Relaxed structures from a DFT study of an S vacancy near the interface of h-BN on monolayer MoS2

They can include metastable forms and reference structures, such as a clean host or a free molecule. Learned potentials proposed many of the starting structures, and made any amorphous part.

A periodic cell (B126Mo26N126S51, charge -4), relaxed in r2SCAN+rVV10:
329
Lattice="11.4384 0 0 0 19.8119 0 0 0 16.3476" pbc="T T T"
S 1.215 0.693 1.531
S 9.586 1.446 1.518
S 6.481 2.196 1.538
S 8.695 4.477 1.542
S 10.939 6.764 1.544
S 1.597 8.922 1.537
S 6.879 10.495 1.526
S 3.811 11.251 1.522
S 0.739 12.03 1.518
S 9.096 12.804 1.512
S 6.018 13.57 1.505
S 2.945 14.34 1.502
S 11.309 15.11 1.502
S 8.233 15.883 1.497
S 5.152 16.653 1.498
S 2.078 17.422 1.503
S 10.446 18.188 1.504
S 7.365 18.957 1.503
S 4.272 19.726 1.514
S 3.404 3.039 1.58
S 0.412 3.818 1.593
S 5.527 5.217 1.579
S 7.783 7.482 1.558
S 4.607 8.138 1.596
S 9.982 9.756 1.552
Mo 1.187 13.833 3.048
Mo 9.542 14.602 3.047
Mo 6.471 15.37 3.041
Mo 3.391 16.138 3.043
Mo 0.322 16.9 3.046
Mo 8.679 17.67 3.044
Mo 5.602 18.439 3.047
Mo 10.893 0.153 3.062
Mo 7.815 0.915 3.063
Mo 4.723 1.672 3.092
Mo 1.676 2.446 3.112
Mo 10.031 3.215 3.088
Mo 6.935 3.957 3.104
Mo 9.14 6.241 3.104
Mo 6.038 6.949 3.126
Mo 11.296 8.511 3.133
Mo 8.217 9.268 3.095
Mo 5.121 9.989 3.084
Mo 2.052 10.755 3.075
Mo 10.411 11.552 3.076
Mo 7.33 12.298 3.059
Mo 4.257 13.059 3.051
Mo 2.516 19.199 3.063
Mo 3.883 4.693 3.247
Mo 0.799 5.603 3.175
Mo 2.821 7.68 3.159
S 1.202 0.643 4.628
S 9.577 1.421 4.616
S 6.5 2.161 4.63
S 8.704 4.453 4.641
S 6.874 10.531 4.627
S 3.814 11.286 4.606
S 0.748 12.061 4.61
S 9.087 12.831 4.607
S 6.015 13.588 4.593
S 2.946 14.35 4.59
S 11.309 15.113 4.59
S 8.23 15.885 4.588
S 5.153 16.646 4.587
S 2.077 17.404 4.596
S 10.44 18.171 4.594
S 7.366 18.939 4.596
S 4.285 19.684 4.613
S 3.418 2.884 4.701
S 0.341 3.724 4.659
S 5.66 5.2 4.714
S 2.54 5.95 4.749
S 10.857 6.747 4.707
S 7.8 7.496 4.659
S 4.675 8.226 4.655
S 1.623 9.03 4.686
S 9.962 9.802 4.655
B 5.076 0.11 7.942
N 8.889 0.108 7.946
N 6.438 0.58 7.946
B 9.163 1.525 7.946
B 6.71 1.997 7.946
B 3.443 11.428 7.941
B 0.991 11.9 7.939
N 2.353 12.372 7.937
B 2.626 13.787 7.93
N 1.535 14.731 7.934
B 1.808 16.146 7.917
N 3.171 16.617 7.93
N 0.718 17.09 7.926
B 3.443 18.034 7.922
B 0.991 18.506 7.917
N 4.804 18.505 7.949
N 2.353 18.978 7.926
B 9.978 18.977 7.94
B 7.527 19.449 7.943
N 11.34 19.45 7.94
B 2.625 0.583 7.958
B 0.175 1.054 7.966
N 3.987 1.053 7.977
N 1.537 1.525 8.008
N 10.525 1.996 7.991
B 4.258 2.47 8.006
N 8.073 2.468 7.958
N 5.62 2.94 7.995
B 10.798 3.411 8.025
B 8.346 3.883 7.975
B 5.893 4.356 8.003
N 9.708 4.354 8.023
N 7.255 4.826 7.994
B 9.981 5.768 8.023
B 7.528 6.24 7.979
B 5.075 6.712 8.022
N 8.89 6.711 7.995
N 6.437 7.184 7.989
B 0.175 7.654 8.033
N 3.986 7.655 8.044
N 1.536 8.126 8.048
B 9.162 8.126 7.972
B 6.71 8.598 7.96
N 10.524 8.598 7.997
B 4.259 9.068 7.979
N 8.073 9.071 7.963
B 1.808 9.54 7.977
N 5.621 9.542 7.972
N 3.17 10.013 7.97
B 10.796 10.013 7.968
N 0.719 10.485 7.966
B 8.345 10.486 7.972
B 5.894 10.957 7.969
N 9.706 10.959 7.986
N 7.256 11.43 8
N 4.805 11.901 7.973
B 9.978 12.373 7.988
B 7.528 12.845 8.02
N 11.34 12.845 7.97
B 5.078 13.316 7.982
N 8.889 13.317 8.037
N 6.439 13.788 8.036
B 0.173 14.26 7.954
N 3.988 14.259 7.967
B 9.161 14.732 8.021
B 6.711 15.203 8.025
N 10.522 15.204 7.995
B 4.26 15.674 7.957
N 8.072 15.675 8.044
N 5.621 16.145 8.005
B 10.794 16.618 7.956
B 8.344 17.089 7.995
B 5.893 17.561 7.97
N 9.705 17.561 7.976
N 7.255 18.032 7.985
B 1.809 2.94 8.057
N 3.17 3.411 8.085
N 0.72 3.882 8.098
B 3.442 4.827 8.091
B 0.993 5.297 8.102
N 4.803 5.298 8.063
N 2.353 5.769 8.137
N 11.341 6.239 8.081
B 2.625 7.182 8.068
N 5.073 0.108 11.25
B 8.885 0.109 11.248
B 2.349 12.373 11.249
N 9.975 12.373 11.248
N 7.524 12.845 11.244
B 11.337 12.844 11.245
N 5.072 13.316 11.24
B 8.886 13.316 11.241
N 2.621 13.788 11.238
B 6.434 13.788 11.238
N 0.171 14.26 11.236
B 3.983 14.26 11.236
B 1.532 14.731 11.234
N 9.158 14.732 11.234
N 6.707 15.203 11.231
B 10.52 15.203 11.233
N 4.255 15.675 11.231
B 8.069 15.675 11.232
N 1.804 16.147 11.231
B 5.617 16.147 11.231
B 3.166 16.619 11.232
N 10.792 16.619 11.231
B 0.715 17.09 11.233
N 8.341 17.091 11.232
N 5.89 17.562 11.233
B 9.703 17.562 11.234
N 3.439 18.034 11.236
B 7.252 18.034 11.236
N 0.988 18.505 11.239
B 4.801 18.506 11.239
B 2.349 18.977 11.243
N 9.975 18.977 11.24
N 7.524 19.449 11.243
B 11.337 19.449 11.245
N 2.622 0.58 11.256
B 6.434 0.581 11.253
N 0.17 1.052 11.258
B 3.983 1.052 11.261
B 1.532 1.524 11.266
N 9.158 1.524 11.26
N 6.707 1.995 11.266
B 10.519 1.996 11.267
N 4.256 2.467 11.276
B 8.068 2.467 11.269
N 1.804 2.938 11.282
B 5.617 2.939 11.278
B 3.166 3.411 11.287
N 10.791 3.41 11.281
B 0.715 3.882 11.289
N 8.34 3.882 11.28
N 5.89 4.354 11.288
B 9.702 4.354 11.285
N 3.439 4.825 11.299
B 7.251 4.825 11.286
N 0.987 5.297 11.299
B 4.8 5.297 11.295
B 2.349 5.769 11.3
N 9.974 5.769 11.291
N 7.523 6.241 11.289
B 11.336 6.241 11.295
N 5.073 6.713 11.295
B 8.885 6.712 11.288
N 2.622 7.184 11.3
B 6.434 7.184 11.289
N 0.17 7.656 11.292
B 3.983 7.656 11.294
B 1.532 8.127 11.291
N 9.158 8.127 11.283
N 6.707 8.599 11.281
B 10.52 8.599 11.282
N 4.256 9.071 11.282
B 8.068 9.071 11.276
N 1.804 9.543 11.279
B 5.617 9.543 11.275
B 3.166 10.014 11.273
N 10.792 10.014 11.27
B 0.715 10.486 11.267
N 8.341 10.486 11.264
N 5.89 10.958 11.261
B 9.703 10.957 11.261
N 3.438 11.43 11.258
B 7.251 11.429 11.256
N 0.988 11.901 11.253
B 4.8 11.901 11.252
N 8.881 13.316 14.445
N 6.431 13.787 14.432
B 9.153 14.731 14.443
B 6.703 15.201 14.432
N 8.064 15.674 14.41
N 5.614 16.144 14.449
N 8.881 0.106 14.544
B 2.618 0.581 14.544
B 0.168 1.052 14.54
N 3.979 1.052 14.535
N 1.529 1.524 14.512
N 10.517 1.995 14.53
B 4.251 2.468 14.54
B 1.801 2.939 14.507
N 3.162 3.411 14.498
B 10.79 3.41 14.53
N 0.712 3.881 14.489
N 9.7 4.352 14.542
B 3.435 4.825 14.535
B 0.983 5.296 14.524
N 4.795 5.297 14.539
N 2.345 5.768 14.54
N 11.333 6.239 14.518
N 1.527 8.126 14.537
N 9.698 10.959 14.541
N 7.248 11.43 14.514
N 4.797 11.901 14.528
B 9.97 12.373 14.512
B 7.52 12.844 14.468
N 11.331 12.845 14.519
B 5.07 13.315 14.494
B 2.618 13.787 14.542
B 0.165 14.259 14.516
N 3.98 14.258 14.496
N 1.528 14.731 14.528
N 10.514 15.203 14.465
B 4.253 15.673 14.499
B 1.8 16.145 14.542
N 3.163 16.616 14.528
B 10.786 16.617 14.504
N 0.71 17.089 14.534
B 8.336 17.088 14.465
B 5.885 17.559 14.494
N 9.697 17.56 14.486
B 3.435 18.032 14.547
N 7.247 18.031 14.482
N 4.797 18.503 14.526
B 9.97 18.975 14.537
B 7.519 19.447 14.543
N 11.332 19.448 14.542
B 5.068 0.108 14.553
N 6.43 0.579 14.555
B 9.155 1.523 14.567
B 6.702 1.995 14.58
N 8.065 2.466 14.574
N 5.613 2.939 14.553
B 8.338 3.882 14.581
B 5.885 4.354 14.571
N 7.247 4.825 14.579
B 9.972 5.768 14.557
B 7.52 6.24 14.598
B 5.067 6.712 14.573
N 8.882 6.711 14.58
B 2.617 7.183 14.553
N 6.429 7.183 14.59
B 0.167 7.654 14.553
N 3.978 7.655 14.551
B 9.155 8.126 14.592
B 6.702 8.598 14.601
N 10.516 8.598 14.563
B 4.251 9.069 14.581
N 8.065 9.071 14.59
B 1.8 9.54 14.574
N 5.613 9.543 14.579
N 3.162 10.013 14.571
B 10.787 10.013 14.572
N 0.711 10.486 14.563
B 8.337 10.486 14.561
B 5.886 10.957 14.553
B 3.435 11.428 14.57
B 0.983 11.9 14.565
N 2.345 12.373 14.557
B 0.983 18.505 14.555
N 2.345 18.976 14.552

A periodic cell (B126Mo26N126S51, charge -4), relaxed in r2SCAN+rVV10:
329
Lattice="11.4384 0 0 0 19.8119 0 0 0 16.3476" pbc="T T T"
S 0.842 0.353 1.529
S 9.21 1.115 1.512
S 6.097 1.894 1.513
S 2.968 2.685 1.519
S 0.031 3.407 1.527
S 8.318 4.166 1.53
S 7.459 7.171 1.549
S 9.677 9.427 1.548
S 6.577 10.196 1.531
S 3.491 10.957 1.541
S 0.413 11.713 1.525
S 8.773 12.486 1.514
S 5.684 13.258 1.51
S 2.606 14.02 1.508
S 10.965 14.787 1.505
S 7.88 15.558 1.5
S 4.796 16.329 1.499
S 1.722 17.093 1.502
S 10.081 17.86 1.501
S 6.994 18.637 1.496
S 3.902 19.405 1.504
S 5.106 4.939 1.59
S 10.651 6.375 1.595
S 4.315 7.89 1.578
S 1.346 8.607 1.589
Mo 7.43 0.604 3.047
Mo 6.121 15.054 3.046
Mo 3.038 15.815 3.047
Mo 11.402 16.581 3.048
Mo 8.316 17.351 3.042
Mo 5.234 18.122 3.041
Mo 4.332 1.376 3.061
Mo 1.272 2.11 3.111
Mo 9.655 2.888 3.07
Mo 6.536 3.654 3.078
Mo 3.339 4.377 3.148
Mo 8.794 5.915 3.098
Mo 5.689 6.706 3.119
Mo 11.006 8.193 3.123
Mo 7.91 8.946 3.093
Mo 4.824 9.707 3.101
Mo 1.733 10.466 3.101
Mo 10.089 11.224 3.078
Mo 7.014 11.995 3.064
Mo 3.927 12.757 3.064
Mo 0.848 13.517 3.057
Mo 9.2 14.281 3.051
Mo 2.152 18.869 3.059
Mo 10.523 19.631 3.061
Mo 0.507 5.072 3.163
Mo 2.648 7.467 3.25
S 0.832 0.304 4.628
S 9.191 1.099 4.601
S 6.107 1.866 4.599
S 8.311 4.138 4.619
S 5.206 4.9 4.644
S 6.589 10.235 4.634
S 3.5 10.997 4.634
S 0.409 11.757 4.625
S 8.767 12.512 4.613
S 5.687 13.279 4.604
S 2.606 14.038 4.601
S 10.962 14.796 4.596
S 7.878 15.566 4.59
S 4.798 16.335 4.588
S 1.721 17.081 4.599
S 10.072 17.847 4.597
S 6.993 18.629 4.588
S 3.919 19.389 4.597
S 3.039 2.599 4.67
S 11.377 3.36 4.678
S 2.17 5.682 4.74
S 10.559 6.398 4.662
S 7.479 7.176 4.656
S 4.427 7.974 4.712
S 1.283 8.742 4.708
S 9.658 9.464 4.65
B 5.177 0.207 7.933
B 2.725 0.68 7.93
N 4.088 1.151 7.94
B 6.81 2.095 7.944
B 8.445 3.982 7.947
B 8.445 10.583 7.941
N 9.807 11.056 7.949
B 1.091 11.997 7.948
N 2.453 12.47 7.943
B 5.178 13.413 7.934
B 2.725 13.885 7.921
N 4.088 14.357 7.93
N 1.635 14.83 7.949
B 4.361 15.773 7.931
B 1.907 16.245 7.941
N 3.27 16.716 7.931
B 3.543 18.132 7.921
N 4.905 18.602 7.942
N 2.452 19.075 7.931
N 8.989 0.205 7.996
N 6.539 0.677 7.957
B 0.274 1.151 7.958
N 1.636 1.623 7.961
B 9.261 1.622 7.955
N 10.623 2.093 7.968
B 4.359 2.568 7.967
N 8.172 2.565 7.95
B 1.909 3.039 7.991
N 5.721 3.038 7.975
N 3.271 3.51 8.027
B 10.897 3.51 7.967
N 0.821 3.981 8.021
B 5.992 4.455 7.996
N 9.807 4.452 7.969
N 7.355 4.925 7.985
B 10.081 5.868 7.982
N 0.004 6.338 8.046
B 7.627 6.34 7.986
N 8.99 6.81 7.985
N 6.537 7.282 8.031
B 0.276 7.752 8.032
B 9.263 8.224 7.966
B 6.81 8.696 7.989
N 10.625 8.696 7.993
B 4.359 9.166 8.035
N 8.172 9.168 7.962
B 1.908 9.638 8.019
N 5.72 9.64 8.005
N 3.27 10.111 8.02
B 10.897 10.11 7.963
N 0.82 10.583 7.985
B 5.993 11.054 7.955
B 3.542 11.524 7.954
N 7.356 11.527 7.952
N 4.904 11.998 7.951
B 10.079 12.471 7.957
N 0.002 12.943 7.965
B 7.629 12.942 7.961
N 8.99 13.415 7.99
N 6.54 13.886 7.973
B 0.274 14.358 7.967
B 9.262 14.83 8.012
B 6.812 15.301 7.989
N 10.623 15.302 8.021
N 8.173 15.773 8.04
N 5.723 16.244 7.977
B 10.895 16.717 8.012
N 0.818 17.188 7.983
B 8.445 17.188 8.031
B 5.995 17.659 7.969
N 9.806 17.66 8.045
N 7.356 18.13 8.016
B 1.09 18.604 7.956
B 10.078 19.075 8.002
N 0.001 19.546 7.986
B 7.628 19.546 7.98
B 3.543 4.925 8.069
B 1.094 5.396 8.053
N 4.904 5.396 8.075
N 2.454 5.867 8.123
B 5.176 6.811 8.065
B 2.726 7.281 8.102
N 4.087 7.754 8.107
N 1.637 8.224 8.084
N 5.178 0.205 11.243
B 8.992 0.206 11.243
N 2.728 0.677 11.25
B 6.54 0.677 11.246
N 10.081 12.47 11.249
B 0.004 12.941 11.247
N 7.63 12.941 11.244
N 5.179 13.413 11.242
B 8.992 13.413 11.242
N 2.728 13.885 11.241
B 6.54 13.885 11.239
N 0.277 14.356 11.238
B 4.089 14.357 11.238
B 1.638 14.828 11.236
N 9.264 14.828 11.234
N 6.812 15.3 11.232
B 10.626 15.3 11.234
N 4.361 15.772 11.232
B 8.175 15.772 11.232
N 1.911 16.243 11.233
B 5.723 16.244 11.231
B 3.272 16.715 11.232
N 10.898 16.715 11.232
B 0.821 17.187 11.234
N 8.447 17.187 11.231
N 5.995 17.659 11.231
B 9.809 17.659 11.233
N 3.545 18.13 11.234
B 7.357 18.131 11.233
N 1.094 18.602 11.238
B 4.906 18.602 11.236
B 2.455 19.074 11.24
N 10.081 19.074 11.238
B 0.004 19.546 11.243
N 7.63 19.546 11.239
N 0.276 1.149 11.254
B 4.089 1.149 11.253
B 1.638 1.621 11.26
N 9.264 1.621 11.254
N 6.813 2.092 11.257
B 10.625 2.093 11.261
N 4.362 2.563 11.267
B 8.174 2.564 11.261
N 1.91 3.035 11.274
B 5.723 3.036 11.268
B 3.272 3.507 11.278
N 10.897 3.507 11.274
B 0.821 3.979 11.282
N 8.447 3.979 11.272
N 5.996 4.45 11.278
B 9.808 4.451 11.278
N 3.544 4.922 11.29
B 7.357 4.922 11.277
N 1.093 5.394 11.294
B 4.906 5.394 11.286
B 2.455 5.866 11.293
N 10.08 5.866 11.285
B 0.004 6.337 11.29
N 7.63 6.337 11.281
N 5.179 6.809 11.288
B 8.991 6.809 11.282
N 2.727 7.281 11.295
B 6.54 7.281 11.282
N 0.276 7.753 11.289
B 4.089 7.752 11.288
B 1.638 8.224 11.289
N 9.264 8.224 11.279
N 6.813 8.696 11.276
B 10.625 8.695 11.28
N 4.362 9.168 11.28
B 8.174 9.167 11.272
N 1.91 9.64 11.278
B 5.723 9.639 11.272
B 3.272 10.111 11.273
N 10.898 10.111 11.27
B 0.821 10.582 11.268
N 8.447 10.583 11.263
N 5.996 11.055 11.26
B 9.809 11.054 11.26
N 3.545 11.527 11.259
B 7.357 11.526 11.255
N 1.094 11.998 11.255
B 4.906 11.998 11.254
B 2.455 12.469 11.251
N 10.625 15.298 14.444
N 8.175 15.769 14.417
B 8.446 17.184 14.427
N 9.807 17.656 14.417
N 7.357 18.127 14.442
B 5.179 0.202 14.549
N 8.99 0.201 14.488
N 6.54 0.673 14.528
B 0.276 1.146 14.55
N 5.723 3.034 14.546
N 3.273 3.506 14.53
N 0.823 3.976 14.547
B 5.995 4.45 14.549
B 3.546 4.92 14.534
N 4.906 5.393 14.504
N 2.456 5.863 14.538
N 0.005 6.335 14.545
B 5.178 6.807 14.515
B 2.728 7.278 14.518
N 6.539 7.279 14.53
N 4.089 7.75 14.485
N 1.639 8.221 14.507
B 4.361 9.164 14.52
B 1.91 9.635 14.534
N 5.722 9.637 14.532
N 3.271 10.107 14.518
N 0.821 10.579 14.546
N 4.906 11.995 14.55
B 10.081 12.468 14.544
N 0.003 12.94 14.53
B 7.63 12.939 14.528
B 5.179 13.41 14.547
N 8.992 13.412 14.495
N 6.541 13.883 14.502
B 0.275 14.355 14.509
N 4.09 14.354 14.541
N 1.637 14.827 14.52
B 9.264 14.826 14.456
B 6.814 15.297 14.472
B 4.362 15.769 14.53
B 1.909 16.241 14.522
N 5.724 16.24 14.479
N 3.272 16.712 14.528
B 10.896 16.713 14.45
N 0.819 17.184 14.479
B 5.996 17.655 14.489
B 3.544 18.128 14.545
B 1.092 18.599 14.519
N 4.907 18.598 14.524
N 2.454 19.071 14.545
B 10.08 19.071 14.476
N 0.002 19.542 14.503
B 7.629 19.542 14.495
B 2.727 0.675 14.565
N 4.09 1.146 14.558
N 1.638 1.618 14.552
B 9.263 1.617 14.552
B 6.812 2.09 14.562
N 10.625 2.088 14.552
B 4.362 2.563 14.556
N 8.174 2.561 14.565
B 1.911 3.034 14.557
B 10.899 3.504 14.579
B 8.447 3.977 14.59
N 9.81 4.448 14.583
N 7.357 4.921 14.559
B 1.094 5.391 14.555
B 10.082 5.863 14.586
B 7.629 6.336 14.572
N 8.992 6.807 14.581
B 0.278 7.749 14.551
B 9.264 8.221 14.591
B 6.811 8.693 14.56
N 10.626 8.693 14.567
N 8.174 9.165 14.581
B 10.898 10.107 14.575
B 8.446 10.58 14.584
B 5.995 11.051 14.56
N 9.809 11.053 14.572
B 3.544 11.522 14.557
N 7.357 11.525 14.557
B 1.093 11.995 14.559
N 2.454 12.467 14.555
B 2.727 13.882 14.557

A periodic cell (B126Mo26N126S51, charge -3, net moment 1 μB), relaxed in r2SCAN+rVV10:
329
Lattice="11.4384 0 0 0 19.8119 0 0 0 16.3476" pbc="T T T"
S 1.051 0.589 1.528
S 9.418 1.349 1.519
S 6.316 2.111 1.529
S 8.531 4.386 1.544
S 9.861 9.663 1.544
S 6.76 10.421 1.526
S 3.683 11.178 1.528
S 0.612 11.941 1.518
S 8.966 12.718 1.51
S 5.881 13.486 1.506
S 2.806 14.252 1.503
S 11.169 15.019 1.502
S 8.086 15.792 1.498
S 5.002 16.563 1.498
S 1.928 17.327 1.501
S 10.29 18.095 1.503
S 7.205 18.865 1.502
S 4.116 19.638 1.51
S 3.22 2.939 1.562
S 0.227 3.677 1.567
S 5.374 5.153 1.572
S 10.81 6.627 1.575
S 7.655 7.397 1.552
S 4.517 8.095 1.57
S 1.514 8.832 1.568
Mo 9.403 14.512 3.049
Mo 6.323 15.282 3.046
Mo 3.244 16.046 3.046
Mo 0.17 16.811 3.048
Mo 8.525 17.58 3.047
Mo 5.442 18.349 3.049
Mo 10.728 0.056 3.064
Mo 7.647 0.826 3.062
Mo 4.556 1.592 3.082
Mo 1.488 2.35 3.107
Mo 9.86 3.111 3.092
Mo 6.764 3.873 3.097
Mo 8.988 6.146 3.109
Mo 5.893 6.899 3.12
Mo 11.178 8.413 3.12
Mo 8.093 9.179 3.092
Mo 5.006 9.923 3.091
Mo 1.927 10.681 3.087
Mo 10.285 11.459 3.073
Mo 7.203 12.218 3.061
Mo 4.123 12.98 3.058
Mo 1.048 13.743 3.053
Mo 2.363 19.104 3.061
Mo 3.682 4.633 3.194
Mo 0.63 5.387 3.197
Mo 2.812 7.642 3.196
S 1.044 0.544 4.627
S 9.404 1.319 4.621
S 6.327 2.08 4.624
S 8.532 4.364 4.644
S 9.845 9.702 4.646
S 6.766 10.456 4.632
S 3.688 11.213 4.622
S 0.61 11.977 4.619
S 8.961 12.741 4.61
S 5.882 13.503 4.602
S 2.806 14.264 4.599
S 11.167 15.025 4.596
S 8.084 15.794 4.594
S 5.003 16.56 4.593
S 1.927 17.314 4.6
S 10.285 18.078 4.601
S 7.204 18.849 4.6
S 4.125 19.606 4.612
S 3.247 2.82 4.681
S 0.159 3.585 4.686
S 5.474 5.127 4.691
S 2.375 5.885 4.733
S 10.719 6.659 4.698
S 7.664 7.414 4.659
S 4.593 8.177 4.69
S 1.484 8.946 4.689
B 5.116 0.137 7.944
B 2.666 0.61 7.948
B 3.483 11.455 7.946
B 1.031 11.928 7.95
N 2.393 12.4 7.94
B 2.666 13.815 7.933
N 1.575 14.759 7.946
B 1.848 16.174 7.93
N 3.211 16.645 7.929
N 0.758 17.118 7.948
B 3.483 18.061 7.921
B 1.031 18.533 7.93
N 4.845 18.532 7.946
N 2.393 19.005 7.922
N 8.929 0.135 7.963
N 6.478 0.608 7.955
B 0.215 1.081 7.96
N 4.027 1.081 7.967
N 1.577 1.553 7.987
B 9.202 1.552 7.95
B 6.75 2.025 7.955
N 10.564 2.023 7.977
B 4.299 2.497 8.004
N 8.112 2.495 7.957
B 1.85 2.968 8.038
N 5.661 2.968 7.999
B 10.838 3.439 8.006
B 8.385 3.911 7.97
B 5.933 4.383 8.015
N 9.748 4.381 8.004
N 7.295 4.854 7.997
B 10.021 5.796 8.011
B 7.567 6.268 7.986
B 5.115 6.74 8.044
N 8.93 6.739 7.989
N 6.477 7.211 8.004
B 0.215 7.682 8.034
B 9.203 8.154 7.969
B 6.75 8.626 7.97
N 10.565 8.625 7.992
B 4.299 9.096 7.999
N 8.113 9.098 7.957
B 1.848 9.567 7.994
N 5.661 9.569 7.979
N 3.21 10.04 7.984
B 10.836 10.04 7.969
N 0.759 10.513 7.974
B 8.385 10.513 7.961
B 5.934 10.984 7.963
N 9.747 10.986 7.974
N 7.296 11.458 7.981
N 4.845 11.928 7.962
B 10.019 12.401 7.987
B 7.569 12.872 8.005
N 11.38 12.873 7.977
B 5.118 13.343 7.968
N 8.93 13.345 8.029
N 6.479 13.816 8.017
B 0.213 14.288 7.971
N 4.028 14.287 7.954
B 9.201 14.759 8.031
B 6.751 15.23 8.02
N 10.563 15.231 8.015
B 4.301 15.702 7.951
N 5.662 16.173 7.997
B 10.835 16.646 7.985
B 8.384 17.117 8.017
B 5.934 17.588 7.975
N 9.745 17.589 8.006
N 7.295 18.06 8.001
B 10.018 19.004 7.964
B 7.567 19.476 7.962
N 11.38 19.476 7.95
N 3.211 3.439 8.072
N 0.76 3.91 8.072
B 3.482 4.854 8.095
B 1.033 5.325 8.09
N 4.844 5.325 8.079
N 2.393 5.796 8.137
N 11.382 6.267 8.068
B 2.665 7.21 8.085
N 4.026 7.683 8.066
N 1.576 8.154 8.06
N 8.112 15.702 8.052
N 5.117 0.135 11.249
B 8.93 0.136 11.248
N 10.02 12.4 11.249
N 7.568 12.871 11.245
B 11.381 12.871 11.246
N 5.117 13.343 11.242
B 8.93 13.343 11.242
N 2.666 13.815 11.24
B 6.479 13.815 11.239
N 0.215 14.287 11.238
B 4.028 14.287 11.238
B 1.577 14.758 11.236
N 9.203 14.758 11.235
N 6.751 15.23 11.233
B 10.564 15.23 11.235
N 4.3 15.702 11.233
B 8.113 15.702 11.233
N 1.849 16.174 11.233
B 5.662 16.174 11.233
B 3.211 16.645 11.234
N 10.837 16.645 11.233
B 0.76 17.117 11.235
N 8.385 17.117 11.233
N 5.934 17.589 11.234
B 9.747 17.589 11.236
N 3.483 18.061 11.237
B 7.296 18.061 11.237
N 1.032 18.532 11.24
B 4.845 18.532 11.24
B 2.394 19.004 11.244
N 10.02 19.004 11.242
N 7.568 19.476 11.244
B 11.381 19.476 11.246
N 2.666 0.607 11.255
B 6.479 0.607 11.252
N 0.215 1.079 11.258
B 4.028 1.079 11.259
B 1.577 1.551 11.265
N 9.202 1.551 11.26
N 6.751 2.022 11.264
B 10.564 2.023 11.266
N 4.3 2.494 11.273
B 8.113 2.494 11.268
N 1.849 2.965 11.28
B 5.662 2.966 11.274
B 3.211 3.437 11.284
N 10.836 3.437 11.28
B 0.759 3.909 11.287
N 8.385 3.909 11.278
N 5.934 4.38 11.284
B 9.747 4.381 11.283
N 3.483 4.852 11.295
B 7.296 4.852 11.283
N 1.032 5.324 11.297
B 4.845 5.324 11.291
B 2.393 5.796 11.297
N 10.019 5.796 11.29
N 7.568 6.268 11.286
B 11.381 6.267 11.294
N 5.117 6.739 11.291
B 8.93 6.739 11.286
N 2.666 7.211 11.298
B 6.479 7.211 11.286
N 0.215 7.683 11.291
B 4.028 7.683 11.291
B 1.577 8.154 11.29
N 9.202 8.154 11.282
N 6.751 8.626 11.279
B 10.564 8.626 11.282
N 4.3 9.098 11.281
B 8.113 9.098 11.275
N 1.849 9.57 11.279
B 5.662 9.569 11.274
B 3.211 10.041 11.273
N 10.836 10.041 11.271
B 0.76 10.513 11.268
N 8.385 10.513 11.264
N 5.934 10.985 11.261
B 9.747 10.984 11.261
N 3.483 11.457 11.259
B 7.296 11.456 11.256
N 1.032 11.928 11.254
B 4.845 11.928 11.254
B 2.394 12.4 11.251
B 9.201 14.757 14.437
B 6.752 15.228 14.442
N 10.563 15.229 14.448
N 8.112 15.7 14.407
B 8.384 17.115 14.446
B 5.117 0.134 14.549
N 8.929 0.133 14.531
N 6.478 0.605 14.544
N 4.028 1.078 14.541
N 1.577 1.55 14.534
B 4.3 2.494 14.534
B 1.85 2.966 14.521
N 5.661 2.966 14.539
N 3.211 3.437 14.499
N 0.761 3.908 14.51
B 5.933 4.381 14.549
B 3.483 4.852 14.52
B 1.032 5.323 14.53
N 4.844 5.324 14.512
N 2.394 5.795 14.531
N 11.382 6.266 14.529
B 5.116 6.738 14.542
B 2.666 7.21 14.533
N 4.027 7.681 14.522
N 1.576 8.152 14.526
N 7.296 11.457 14.533
N 4.845 11.928 14.542
B 10.018 12.4 14.514
B 7.569 12.871 14.485
N 11.38 12.872 14.516
B 5.118 13.342 14.514
N 8.93 13.343 14.455
B 2.666 13.814 14.545
N 6.479 13.814 14.457
B 0.213 14.286 14.503
N 4.028 14.285 14.515
N 1.575 14.758 14.522
B 4.301 15.7 14.511
B 1.848 16.172 14.533
N 5.662 16.171 14.462
N 3.211 16.643 14.533
B 10.835 16.644 14.479
N 0.758 17.115 14.516
B 5.934 17.586 14.491
N 9.745 17.587 14.461
B 3.483 18.059 14.55
N 7.295 18.058 14.468
B 1.031 18.531 14.548
N 4.845 18.53 14.529
B 10.018 19.002 14.519
B 7.567 19.473 14.525
N 11.38 19.474 14.539
B 2.666 0.607 14.555
B 0.215 1.078 14.552
B 9.202 1.549 14.567
B 6.75 2.022 14.566
N 10.565 2.021 14.551
N 8.113 2.493 14.572
B 10.838 3.437 14.55
B 8.386 3.909 14.581
N 9.748 4.379 14.56
N 7.295 4.852 14.566
B 10.021 5.795 14.567
B 7.568 6.267 14.584
N 8.93 6.738 14.583
N 6.478 7.21 14.566
B 0.215 7.68 14.55
B 9.203 8.153 14.593
B 6.75 8.625 14.586
N 10.564 8.624 14.569
B 4.299 9.095 14.557
N 8.113 9.097 14.592
B 1.848 9.567 14.558
N 5.661 9.569 14.566
N 3.21 10.039 14.554
B 10.836 10.04 14.571
N 0.759 10.512 14.559
B 8.385 10.513 14.569
B 5.934 10.983 14.558
N 9.747 10.985 14.551
B 3.483 11.454 14.566
B 1.031 11.927 14.558
N 2.393 12.399 14.557
N 2.393 19.002 14.559
